Relaxed structures from a DFT study of the N vacancy at the intrinsic stacking fault on (111) in BN (F-43m)

They can include metastable forms and reference structures, such as a clean host or a free molecule. Learned potentials proposed many of the starting structures, and made any amorphous part.

A guest at one site (B132N131, charge +1), relaxed in r2SCAN:
263
Lattice="7.6573 -4.4209 0 0 8.8419 0 0 0 22.9619" pbc="T T T"
N 3.828 -2.21 1.541
N 6.381 -2.211 1.54
N 0 0 1.54
N 2.552 0 1.54
N 5.104 0 1.541
N 1.276 2.21 1.54
N 3.828 2.21 1.54
N 6.381 2.21 1.541
N 0 4.421 1.541
N 2.552 4.421 1.541
N 5.105 4.421 1.541
N 1.276 6.631 1.54
B 5.105 -2.947 2.064
B 1.276 -0.737 2.064
B 3.828 -0.737 2.064
B 6.381 -0.737 2.064
B 0 1.473 2.064
B 2.552 1.473 2.064
B 5.105 1.474 2.064
B 1.276 3.684 2.064
B 3.828 3.684 2.064
B 6.381 3.684 2.064
B 0 5.894 2.064
B 2.552 5.894 2.064
N 5.105 -2.947 3.625
N 1.276 -0.737 3.625
N 3.828 -0.737 3.625
N 6.381 -0.737 3.625
N 0 1.474 3.625
N 2.552 1.474 3.625
N 5.105 1.474 3.625
N 1.276 3.684 3.625
N 3.828 3.684 3.625
N 6.381 3.684 3.625
N 0 5.894 3.625
N 2.552 5.894 3.625
B 6.381 -3.684 4.146
B 2.552 -1.474 4.146
B 5.104 -1.474 4.146
B 1.276 0.737 4.146
B 3.828 0.737 4.146
B 6.381 0.737 4.146
B 0 2.947 4.146
B 2.552 2.947 4.146
B 5.105 2.947 4.146
B 1.276 5.158 4.146
B 3.828 5.158 4.146
B 0 7.368 4.146
N 6.381 -3.684 5.71
N 2.552 -1.474 5.71
N 5.104 -1.474 5.71
N 1.276 0.737 5.71
N 3.828 0.737 5.71
N 6.381 0.737 5.71
N 0 2.947 5.71
N 2.552 2.947 5.71
N 5.105 2.947 5.71
N 1.276 5.158 5.71
N 3.828 5.158 5.71
N 0 7.368 5.71
B 3.828 -2.211 6.228
B 6.381 -2.211 6.228
B 0 0 6.228
B 2.552 0 6.228
B 5.105 0 6.228
B 1.276 2.21 6.228
B 3.829 2.21 6.228
B 6.381 2.21 6.228
B 0 4.421 6.228
B 2.552 4.421 6.228
B 5.105 4.421 6.228
B 1.276 6.631 6.228
N 3.828 -2.211 7.796
N 6.381 -2.211 7.796
N 0 0 7.795
N 2.552 0 7.795
N 5.105 0 7.796
N 1.276 2.21 7.795
N 3.829 2.21 7.796
N 6.381 2.21 7.796
N 0 4.421 7.796
N 2.552 4.421 7.796
N 5.105 4.421 7.796
N 1.276 6.631 7.796
B 5.104 -2.947 8.312
B 1.276 -0.737 8.31
B 3.829 -0.737 8.312
B 6.381 -0.737 8.312
B -0.001 1.474 8.31
B 2.552 1.474 8.31
B 5.105 1.473 8.312
B 1.276 3.684 8.312
B 3.828 3.684 8.312
B 6.381 3.684 8.312
B 0 5.894 8.312
B 2.552 5.894 8.312
N 5.105 -2.948 9.883
N 1.276 -0.737 9.88
N 3.828 -0.737 9.882
N 6.381 -0.737 9.883
N 0 1.474 9.88
N 2.552 1.474 9.88
N 5.104 1.473 9.883
N 1.276 3.684 9.882
N 3.828 3.684 9.883
N 6.381 3.684 9.882
N 0 5.895 9.883
N 2.552 5.895 9.883
B 6.38 -3.684 10.399
B 2.552 -1.474 10.399
B 5.105 -1.474 10.402
B 1.276 0.737 10.393
B 3.829 0.736 10.399
B 6.381 0.737 10.402
B 0 2.947 10.399
B 2.552 2.947 10.399
B 5.104 2.947 10.402
B 1.276 5.158 10.402
B 3.828 5.158 10.402
B -0.001 7.368 10.399
N 6.382 -3.684 11.987
N 2.551 -1.473 11.987
N 5.104 -1.474 11.987
N 1.276 0.737 11.98
N 3.827 0.737 11.987
N 6.381 0.737 11.987
N 0 2.946 11.987
N 2.552 2.946 11.987
N 5.105 2.947 11.987
N 1.276 5.157 11.987
N 3.828 5.158 11.987
N 0.001 7.369 11.987
B 5.105 -2.947 12.508
B 7.656 -2.947 12.493
B 3.829 -0.738 12.507
B 6.381 -0.737 12.508
B 2.553 1.474 12.493
B 5.104 1.473 12.508
B 1.276 3.685 12.507
B 3.828 3.684 12.508
B 6.38 3.683 12.507
B 0 5.894 12.508
B 2.552 5.894 12.508
B 1.276 8.104 12.493
N 5.109 -2.95 14.093
N 1.276 -0.726 14.105
N 3.83 -0.738 14.091
N 6.385 -0.74 14.093
N 0.009 1.468 14.105
N 2.543 1.468 14.105
N 5.1 1.471 14.093
N 1.276 3.685 14.091
N 3.824 3.681 14.093
N 6.379 3.683 14.091
N 0 5.899 14.093
N 2.552 5.899 14.093
B 1.276 0.737 14.514
B 2.557 -1.47 14.609
B 5.109 -1.476 14.61
B 3.828 0.73 14.609
B 6.381 0.737 14.61
B 0.005 2.95 14.609
B 2.546 2.95 14.609
B 5.1 2.945 14.61
B 7.652 2.951 14.609
B 1.276 5.162 14.61
B 3.828 5.158 14.61
B 6.381 5.151 14.609
N 6.398 -3.686 16.176
N 2.545 -1.459 16.176
N 5.11 -1.477 16.177
N 3.811 0.735 16.176
N 6.381 0.737 16.176
N 0.009 2.933 16.176
N 2.542 2.933 16.176
N 5.099 2.944 16.177
N 1.276 5.163 16.177
N 3.828 5.158 16.176
N 0.007 7.383 16.176
B 3.839 -2.215 16.704
B 6.385 -2.213 16.704
B 2.628 -0.044 16.729
B 5.114 -0.008 16.704
B 3.824 2.208 16.704
B 6.37 2.206 16.704
B 1.276 2.298 16.729
B 0.002 4.432 16.704
B 2.55 4.432 16.704
B 5.095 4.413 16.704
B 7.581 4.377 16.729
B 1.276 6.636 16.704
N 0.009 0.005 18.242
N 2.543 0.005 18.242
N 1.276 2.2 18.242
N 3.829 -2.21 18.257
N 6.382 -2.212 18.257
N 5.105 -0.001 18.257
N 3.827 2.209 18.257
N 6.38 2.211 18.257
N 0 4.421 18.257
N 2.551 4.421 18.257
N 5.104 4.42 18.257
N 1.276 6.633 18.257
B 5.106 -2.948 18.786
B 7.653 -2.946 18.78
B 3.839 -0.743 18.787
B 6.382 -0.738 18.786
B 2.556 1.475 18.78
B 5.103 1.473 18.786
B 1.276 3.696 18.787
B 3.827 3.683 18.786
B 6.371 3.678 18.787
B -0.001 5.896 18.786
B 2.552 5.896 18.786
B 1.276 8.101 18.78
N 5.105 -2.948 20.338
N 1.276 -0.736 20.333
N 3.827 -0.736 20.336
N 6.381 -0.737 20.338
N 0.001 1.473 20.333
N 2.551 1.473 20.333
N 5.104 1.473 20.338
N 1.276 3.682 20.336
N 3.828 3.684 20.338
N 6.382 3.685 20.336
N 0 5.895 20.338
N 2.552 5.895 20.338
B 6.381 -3.684 20.864
B 2.551 -1.474 20.864
B 5.105 -1.474 20.866
B 7.657 -1.474 20.864
B 1.276 0.737 20.862
B 3.828 0.737 20.864
B 6.381 0.737 20.866
B 2.553 2.947 20.864
B 5.104 2.947 20.866
B 1.276 5.159 20.866
B 3.828 5.158 20.866
B 0 7.368 20.864
N 6.381 -3.684 22.419
N 2.552 -1.473 22.419
N 5.104 -1.474 22.419
N 1.276 0.737 22.418
N 3.828 0.737 22.419
N 6.381 0.737 22.42
N 0 2.947 22.419
N 2.552 2.947 22.419
N 5.105 2.947 22.419
N 1.276 5.157 22.419
N 3.828 5.158 22.42
N 0 7.368 22.419
B 3.828 -2.211 22.945
B 6.381 -2.211 22.945
B 0 0 22.945
B 2.552 0 22.945
B 5.104 0 22.945
B 1.276 2.21 22.945
B 3.828 2.21 22.945
B 6.381 2.21 22.945
B 0 4.421 22.945
B 2.552 4.421 22.945
B 5.105 4.421 22.945
B 1.276 6.631 22.945

A guest at one site (B132N131, charge +1), relaxed in r2SCAN:
263
Lattice="7.6573 -4.4209 0 0 8.8419 0 0 0 22.9619" pbc="T T T"
B 2.627 -0.043 0.021
B 1.276 2.297 0.02
B 7.582 4.378 0.02
N 3.829 -2.21 1.548
N 6.382 -2.211 1.548
N 0.009 0.006 1.534
N 2.543 0.006 1.534
N 5.105 0 1.548
N 1.276 2.201 1.534
N 3.827 2.21 1.548
N 6.38 2.211 1.548
N 0 4.422 1.548
N 2.551 4.422 1.548
N 5.104 4.42 1.548
N 1.276 6.634 1.548
B 5.106 -2.948 2.077
B 7.654 -2.945 2.072
B 3.838 -0.742 2.078
B 6.382 -0.737 2.077
B 2.555 1.476 2.072
B 5.103 1.473 2.077
B 1.276 3.696 2.078
B 3.827 3.684 2.077
B 6.371 3.679 2.078
B -0.001 5.897 2.077
B 2.552 5.897 2.077
B 1.276 8.102 2.072
N 5.105 -2.947 3.629
N 1.276 -0.735 3.624
N 3.827 -0.736 3.627
N 6.381 -0.736 3.629
N 0.001 1.474 3.624
N 2.551 1.474 3.624
N 5.104 1.474 3.629
N 1.276 3.683 3.627
N 3.828 3.684 3.629
N 6.382 3.685 3.627
N 0 5.895 3.629
N 2.552 5.895 3.629
B 6.381 -3.683 4.155
B 2.551 -1.473 4.155
B 5.105 -1.474 4.157
B 7.656 -1.474 4.155
B 1.276 0.737 4.154
B 3.828 0.738 4.155
B 6.381 0.737 4.157
B 2.552 2.947 4.155
B 5.104 2.947 4.157
B 1.276 5.159 4.157
B 3.828 5.158 4.157
B 0 7.369 4.155
N 6.381 -3.683 5.71
N 2.552 -1.473 5.71
N 5.104 -1.473 5.71
N 1.276 0.737 5.709
N 3.828 0.737 5.71
N 6.381 0.737 5.711
N 0 2.947 5.71
N 2.552 2.947 5.71
N 5.105 2.948 5.71
N 1.276 5.158 5.71
N 3.828 5.158 5.711
N 0 7.369 5.71
B 3.828 -2.21 6.236
B 6.381 -2.21 6.236
B 0 0.001 6.236
B 2.552 0.001 6.236
B 5.104 0.001 6.236
B 1.276 2.211 6.236
B 3.828 2.211 6.236
B 6.381 2.211 6.236
B 0 4.421 6.236
B 2.552 4.421 6.236
B 5.105 4.422 6.236
B 1.276 6.632 6.236
N 3.828 -2.21 7.794
N 6.381 -2.21 7.793
N 0 0.001 7.793
N 2.552 0.001 7.793
N 5.104 0.001 7.794
N 1.276 2.211 7.793
N 3.828 2.211 7.793
N 6.381 2.211 7.794
N 0 4.421 7.794
N 2.552 4.421 7.794
N 5.105 4.422 7.794
N 1.276 6.632 7.793
B 5.104 -2.947 8.317
B 1.276 -0.736 8.317
B 3.828 -0.736 8.317
B 6.381 -0.736 8.317
B 0 1.474 8.317
B 2.552 1.474 8.317
B 5.104 1.474 8.317
B 1.276 3.684 8.317
B 3.828 3.685 8.317
B 6.381 3.685 8.317
B 0 5.895 8.317
B 2.552 5.895 8.317
N 5.104 -2.947 9.877
N 1.276 -0.736 9.877
N 3.828 -0.736 9.877
N 6.381 -0.736 9.877
N 0 1.474 9.877
N 2.552 1.474 9.877
N 5.104 1.474 9.877
N 1.276 3.685 9.877
N 3.828 3.685 9.877
N 6.381 3.685 9.877
N 0 5.895 9.877
N 2.552 5.895 9.877
B 6.381 -3.684 10.402
B 2.552 -1.473 10.402
B 5.104 -1.473 10.402
B 1.276 0.737 10.402
B 3.828 0.737 10.402
B 6.381 0.737 10.402
B 0 2.948 10.402
B 2.552 2.948 10.402
B 5.104 2.948 10.402
B 1.276 5.158 10.402
B 3.828 5.158 10.402
B 0 7.369 10.402
N 6.381 -3.684 11.978
N 2.552 -1.473 11.978
N 5.104 -1.473 11.978
N 1.276 0.737 11.978
N 3.828 0.737 11.978
N 6.381 0.737 11.978
N 0 2.948 11.978
N 2.552 2.948 11.978
N 5.104 2.948 11.978
N 1.276 5.158 11.978
N 3.828 5.158 11.978
N 0 7.369 11.978
B 5.104 -2.947 12.504
B 1.276 -0.736 12.504
B 3.828 -0.736 12.504
B 6.381 -0.736 12.504
B 0 1.474 12.504
B 2.552 1.474 12.504
B 5.104 1.474 12.504
B 1.276 3.685 12.504
B 3.828 3.685 12.504
B 6.381 3.685 12.504
B 0 5.895 12.504
B 2.552 5.895 12.504
N 5.104 -2.947 14.083
N 1.276 -0.736 14.083
N 3.828 -0.736 14.083
N 6.381 -0.736 14.083
N -0.001 1.474 14.083
N 2.552 1.474 14.083
N 5.104 1.474 14.083
N 1.276 3.685 14.083
N 3.828 3.685 14.083
N 6.38 3.685 14.083
N 0 5.895 14.083
N 2.552 5.895 14.083
B 6.38 -3.684 14.601
B 2.552 -1.473 14.601
B 5.105 -1.473 14.602
B 1.276 0.737 14.601
B 3.829 0.737 14.601
B 6.381 0.737 14.602
B -0.001 2.948 14.601
B 2.552 2.948 14.601
B 5.104 2.948 14.602
B 1.276 5.159 14.602
B 3.828 5.158 14.602
B -0.001 7.369 14.601
N 6.38 -3.684 16.171
N 2.552 -1.473 16.171
N 5.105 -1.473 16.172
N 1.276 0.737 16.17
N 3.828 0.737 16.171
N 6.381 0.737 16.172
N 0 2.948 16.171
N 2.552 2.948 16.171
N 5.104 2.947 16.172
N 1.276 5.159 16.172
N 3.828 5.158 16.172
N -0.001 7.369 16.171
B 7.656 -4.421 16.682
B 3.829 -2.21 16.686
B 6.381 -2.21 16.684
B 2.553 0 16.682
B 5.105 0 16.686
B 1.276 2.212 16.682
B 3.828 2.211 16.684
B 6.38 2.21 16.686
B 0 4.422 16.686
B 2.552 4.422 16.686
B 5.104 4.421 16.686
B 1.276 6.632 16.684
N 3.83 -2.21 18.259
N 6.383 -2.211 18.261
N 0 0.001 18.258
N 2.552 0.001 18.258
N 5.105 -0.001 18.259
N 1.276 2.211 18.258
N 3.826 2.21 18.261
N 6.379 2.211 18.259
N 0 4.423 18.259
N 2.551 4.423 18.259
N 5.104 4.42 18.259
N 1.276 6.635 18.261
B 1.276 -0.736 18.758
B 3.831 -0.738 18.772
B 6.383 -0.736 18.774
B 0 1.474 18.758
B 2.552 1.474 18.758
B 5.104 1.472 18.774
B 7.655 1.476 18.774
B 1.276 3.688 18.772
B 3.826 3.685 18.774
B 6.378 3.683 18.772
B 2.553 5.897 18.774
B 5.105 5.893 18.774
N 5.109 -2.949 20.347
N 3.83 -0.737 20.345
N 6.385 -0.739 20.347
N 5.1 1.472 20.347
N 1.276 3.686 20.345
N 3.824 3.682 20.347
N 6.379 3.684 20.345
N 0 5.9 20.347
N 2.552 5.9 20.347
N 1.276 -0.725 20.359
N 0.009 1.469 20.359
N 2.542 1.469 20.359
B 1.276 0.737 20.759
B 2.557 -1.469 20.861
B 5.109 -1.476 20.862
B 3.828 0.731 20.861
B 6.381 0.737 20.861
B 5.1 2.945 20.862
B 0.006 2.951 20.861
B 2.546 2.951 20.861
B 7.651 2.952 20.861
B 1.276 5.163 20.862
B 3.828 5.158 20.861
B 6.381 5.152 20.861
N 6.398 -3.685 22.429
N 2.544 -1.457 22.429
N 5.11 -1.476 22.43
N 3.811 0.736 22.429
N 6.381 0.737 22.429
N 0.01 2.933 22.429
N 2.542 2.933 22.429
N 5.099 2.945 22.43
N 1.276 5.164 22.43
N 3.828 5.158 22.429
N 0.007 7.385 22.429
B 3.839 -2.214 22.957
B 6.385 -2.212 22.957
B 5.113 -0.007 22.957
B 3.824 2.209 22.957
B 6.37 2.207 22.957
B 0.002 4.433 22.957
B 2.55 4.433 22.957
B 5.096 4.414 22.957
B 1.276 6.637 22.957

A guest at one site (B132N131, charge +1), relaxed in r2SCAN:
263
Lattice="7.6573 -4.4209 0 0 8.8419 0 0 0 22.9619" pbc="T T T"
N 3.834 -2.214 1.552
N 6.391 -2.225 1.551
N 2.535 -0.001 1.551
N 5.105 0 1.551
N 1.267 2.196 1.551
N 3.824 2.207 1.552
N 6.389 2.226 1.551
N 0 4.427 1.552
N 2.553 4.421 1.551
N 5.123 4.419 1.551
N 1.269 6.647 1.551
B 5.109 -2.95 2.079
B 1.352 -0.78 2.104
B 3.838 -0.745 2.078
B 6.384 -0.725 2.078
B 2.549 1.471 2.079
B 5.094 1.47 2.078
B 0 1.56 2.104
B 6.307 3.641 2.104
B 1.274 3.696 2.078
B 3.82 3.676 2.078
B 0 5.899 2.079
B 2.564 5.891 2.078
N 5.107 -2.948 3.632
N 1.268 -0.732 3.617
N 3.829 -0.738 3.632
N 6.382 -0.736 3.632
N 0 1.463 3.617
N 2.551 1.473 3.632
N 5.104 1.474 3.632
N 1.276 3.685 3.632
N 3.829 3.683 3.632
N 6.39 3.689 3.617
N 0 5.896 3.632
N 2.554 5.895 3.632
B 6.378 -3.682 4.156
B 2.563 -1.48 4.162
B 5.107 -1.474 4.161
B 1.28 0.739 4.156
B 3.828 0.736 4.161
B 6.381 0.738 4.161
B 2.552 2.947 4.161
B 5.095 2.941 4.162
B 0 2.959 4.162
B 1.277 5.159 4.161
B 3.83 5.157 4.161
B 0 7.364 4.156
N 6.383 -3.685 5.708
N 2.552 -1.473 5.711
N 5.105 -1.474 5.713
N 1.275 0.736 5.708
N 3.829 0.737 5.713
N 6.382 0.737 5.713
N 0 2.946 5.711
N 2.553 2.947 5.713
N 5.107 2.948 5.711
N 1.277 5.158 5.713
N 3.829 5.158 5.713
N 0 7.369 5.708
B 3.83 -2.211 6.241
B 6.381 -2.211 6.239
B 0 0 6.237
B 2.553 0.001 6.239
B 5.105 0 6.241
B 1.277 2.21 6.239
B 3.828 2.21 6.241
B 6.382 2.21 6.239
B 0 4.422 6.241
B 2.553 4.421 6.241
B 5.105 4.421 6.239
B 1.276 6.631 6.239
N 3.829 -2.21 7.794
N 6.382 -2.211 7.794
N 0 0 7.793
N 2.552 0 7.794
N 5.105 0 7.795
N 1.276 2.21 7.794
N 3.829 2.211 7.794
N 6.382 2.211 7.794
N 0 4.42 7.794
N 2.553 4.421 7.795
N 5.106 4.421 7.794
N 1.276 6.632 7.794
B 5.105 -2.947 8.32
B 1.276 -0.737 8.319
B 3.829 -0.737 8.32
B 6.381 -0.737 8.32
B 0 1.473 8.319
B 2.553 1.474 8.32
B 5.105 1.474 8.32
B 1.277 3.684 8.32
B 3.829 3.684 8.32
B 6.382 3.684 8.319
B 0 5.895 8.32
B 2.553 5.895 8.32
N 5.105 -2.947 9.877
N 1.276 -0.737 9.877
N 3.829 -0.737 9.877
N 6.381 -0.737 9.877
N 0 1.473 9.877
N 2.553 1.474 9.877
N 5.105 1.474 9.877
N 1.277 3.684 9.877
N 3.829 3.684 9.877
N 6.382 3.684 9.877
N 0 5.894 9.877
N 2.553 5.895 9.877
B 6.382 -3.684 10.405
B 2.553 -1.474 10.405
B 5.105 -1.474 10.405
B 1.277 0.737 10.405
B 3.829 0.737 10.405
B 6.381 0.737 10.405
B 0 2.947 10.405
B 2.553 2.947 10.405
B 5.105 2.947 10.405
B 1.277 5.158 10.405
B 3.829 5.158 10.405
B 0 7.368 10.405
N 6.381 -3.684 11.977
N 2.553 -1.474 11.977
N 5.105 -1.474 11.977
N 1.277 0.737 11.977
N 3.829 0.737 11.977
N 6.381 0.737 11.977
N 0 2.947 11.977
N 2.553 2.947 11.977
N 5.105 2.947 11.977
N 1.277 5.158 11.977
N 3.829 5.158 11.977
N 0 7.368 11.977
B 5.105 -2.947 12.506
B 1.277 -0.737 12.506
B 3.829 -0.737 12.506
B 6.381 -0.737 12.506
B 0 1.474 12.506
B 2.553 1.474 12.506
B 5.105 1.474 12.506
B 1.277 3.684 12.506
B 3.829 3.684 12.506
B 6.381 3.684 12.506
B 0 5.894 12.506
B 2.553 5.895 12.506
N 5.105 -2.947 14.081
N 1.277 -0.737 14.081
N 3.829 -0.737 14.081
N 6.381 -0.737 14.081
N 0 1.474 14.081
N 2.553 1.474 14.081
N 5.105 1.474 14.081
N 1.277 3.684 14.081
N 3.829 3.684 14.081
N 6.381 3.684 14.081
N 0 5.894 14.081
N 2.553 5.895 14.081
B 6.381 -3.684 14.602
B 2.553 -1.474 14.603
B 5.105 -1.474 14.603
B 1.277 0.737 14.602
B 3.829 0.737 14.603
B 6.381 0.737 14.603
B 0 2.947 14.603
B 2.553 2.947 14.603
B 5.105 2.947 14.603
B 1.277 5.158 14.603
B 3.829 5.158 14.603
B 0 7.368 14.602
N 6.381 -3.684 16.169
N 2.553 -1.474 16.169
N 5.105 -1.474 16.169
N 1.277 0.737 16.169
N 3.829 0.737 16.169
N 6.381 0.737 16.169
N 0 2.947 16.169
N 2.553 2.947 16.169
N 5.105 2.947 16.169
N 1.277 5.158 16.169
N 3.829 5.158 16.169
N 0 7.368 16.169
B 3.829 -2.211 16.685
B 6.381 -2.21 16.685
B 0 0 16.684
B 2.553 0 16.685
B 5.105 0 16.685
B 1.277 2.211 16.685
B 3.829 2.21 16.685
B 6.381 2.21 16.685
B 0 4.421 16.685
B 2.553 4.421 16.685
B 5.105 4.421 16.685
B 1.277 6.631 16.685
N 3.83 -2.211 18.256
N 6.382 -2.21 18.255
N 0 0 18.254
N 2.553 0 18.255
N 5.105 0 18.256
N 1.276 2.211 18.255
N 3.828 2.21 18.256
N 6.381 2.21 18.255
N 0 4.422 18.256
N 2.553 4.421 18.256
N 5.105 4.421 18.255
N 1.277 6.631 18.255
B 5.106 -2.948 18.768
B 1.277 -0.737 18.766
B 3.83 -0.737 18.77
B 6.381 -0.736 18.77
B 0 1.475 18.766
B 2.552 1.473 18.768
B 5.104 1.473 18.77
B 1.277 3.685 18.77
B 3.828 3.684 18.77
B 6.381 3.684 18.766
B 0 5.895 18.768
B 2.554 5.894 18.77
N 5.108 -2.949 20.345
N 1.276 -0.737 20.342
N 3.83 -0.738 20.343
N 6.382 -0.736 20.343
N 0 1.473 20.342
N 2.551 1.472 20.345
N 5.104 1.473 20.343
N 1.276 3.685 20.343
N 3.828 3.683 20.343
N 6.382 3.684 20.342
N 0 5.897 20.345
N 2.554 5.894 20.343
B 6.382 -3.684 20.842
B 1.276 0.736 20.842
B 0 7.369 20.842
B 2.556 -1.476 20.856
B 5.107 -1.473 20.858
B 3.828 0.735 20.858
B 6.38 0.738 20.858
B 2.551 2.948 20.858
B 5.102 2.945 20.856
B 0 2.951 20.856
B 1.278 5.159 20.858
B 3.83 5.156 20.858
N 6.391 -3.69 22.443
N 2.554 -1.475 22.429
N 5.11 -1.476 22.431
N 1.267 0.731 22.443
N 3.824 0.734 22.431
N 6.382 0.742 22.431
N 0 2.949 22.429
N 2.548 2.945 22.431
N 5.104 2.946 22.429
N 1.277 5.163 22.431
N 3.834 5.155 22.431
N 0 7.379 22.443
B 0 0 22.843
B 3.833 -2.213 22.946
B 6.388 -2.208 22.945
B 2.552 -0.007 22.945
B 5.105 0 22.945
B 1.271 2.213 22.945
B 3.825 2.208 22.946
B 6.376 2.214 22.945
B 0 4.426 22.946
B 2.553 4.421 22.945
B 5.106 4.414 22.945
B 1.282 6.635 22.945
